Relaxed structures: Fm-3m HfN(100) on P42/mnm MgF2(100)

4 cells of HfN(100) on 3 of MgF2(100), with [001] along [010]; the film is strained by +1.6% and +0.6% in the plane and −0.1% along its normal. The learned potential PET-MAD placed the film on the substrate, for up to three pairs of terminations. DFT then relaxed up to 6 Å on each side of the interface, with the rest of the substrate held and the rest of the film rigid, and the same atoms of each slab alone.

The strained slab of Fm-3m HfN(100) alone (24 Hf and 24 N atoms), relaxed in r2SCAN+rVV10:
48
Lattice="0 4.5863 0 -9.08 0 0 0 0 25.6" pbc="T T F"
N -5.292 1.184 7.146
N -0.752 1.184 7.146
N -7.562 3.477 7.147
N -3.022 3.477 7.146
Hf -7.562 1.184 7.318
Hf -3.022 1.184 7.318
Hf -5.292 3.478 7.318
Hf -0.753 3.478 7.318
N -7.562 1.185 9.402
N -3.022 1.185 9.402
N -5.292 3.478 9.402
N -0.752 3.478 9.402
Hf -5.293 1.185 9.496
Hf -0.752 1.185 9.496
Hf -7.563 3.478 9.496
Hf -3.022 3.478 9.496
Hf -7.562 1.185 11.637
Hf -3.022 1.185 11.637
Hf -5.292 3.478 11.637
Hf -0.753 3.478 11.637
N -5.293 1.185 11.741
N -0.752 1.185 11.741
N -7.562 3.479 11.741
N -3.022 3.479 11.741
N -7.562 1.185 13.92
Hf -5.292 1.185 13.92
N -3.022 1.185 13.92
Hf -0.752 1.185 13.92
Hf -7.562 3.479 13.92
N -5.292 3.479 13.92
Hf -3.022 3.479 13.92
N -0.752 3.479 13.92
Hf -7.561 1.186 16.164
N -5.29 1.185 16.188
Hf -3.021 1.186 16.164
N -0.75 1.185 16.188
N -7.56 3.478 16.188
Hf -5.291 3.479 16.164
N -3.02 3.478 16.188
Hf -0.751 3.479 16.164
Hf -5.289 1.186 18.315
Hf -0.749 1.186 18.315
Hf -7.559 3.479 18.315
Hf -3.019 3.479 18.315
N -7.559 1.185 18.506
N -3.019 1.185 18.506
N -5.289 3.479 18.506
N -0.749 3.479 18.506
